Relaxed crystal structures

In4SbAs3 (P-43m), relaxed in r2SCAN:
{"group": "P-43m", "cell": {"a": 6.223}, "sites": [["Sb", "1a", 0, 0, 0], ["As", "3c", 0, 0.5, 0.5], ["In", "4e", 0.2581, 0.2581, 0.2581]]}

In3SbAs2 (Imm2), relaxed in r2SCAN:
{"group": "Imm2", "cell": {"a": 4.423, "b": 13.282, "c": 6.257}, "sites": [["Sb", "2a", 0, 0, 0], ["As", "4d", 0, 0.3317, 0.0028], ["In", "2b", 0.5, 0, 0.2745], ["In", "4d", 0.5, 0.3253, 0.2415]]}

In4SbAs3 (Pmm2), relaxed in r2SCAN:
{"group": "Pmm2", "cell": {"a": 4.396, "b": 8.806, "c": 6.221}, "sites": [["Sb", "1a", 0, 0, 0], ["As", "1b", 0, 0.5, 0.0008], ["As", "2h", 0.5, 0.2577, 0.5005], ["In", "1c", 0.5, 0, 0.2768], ["In", "1d", 0.5, 0.5, 0.2427], ["In", "2g", 0, 0.2622, 0.7426]]}

In5SbAs4 (Imm2), relaxed in r2SCAN:
{"group": "Imm2", "cell": {"a": 4.381, "b": 21.935, "c": 6.196}, "sites": [["Sb", "2a", 0, 0, 0], ["In", "2b", 0.5, 0, 0.2784], ["As", "4d", 0, 0.397, 0.0023], ["In", "4d", 0, 0.1064, 0.7455], ["As", "4d", 0, 0.203, 0.0004], ["In", "4d", 0, 0.3004, 0.7446]]}

In4SbAs3 (I-42m), relaxed in r2SCAN:
{"group": "I-42m", "cell": {"a": 6.224, "c": 24.863}, "sites": [["Sb", "4e", 0, 0, 0.1271], ["As", "4e", 0, 0, 0.3768], ["As", "4c", 0, 0.5, 0], ["As", "4d", 0, 0.5, 0.25], ["In", "8i", 0.2553, 0.2553, 0.0605], ["In", "8i", 0.2352, 0.2352, 0.3104]]}
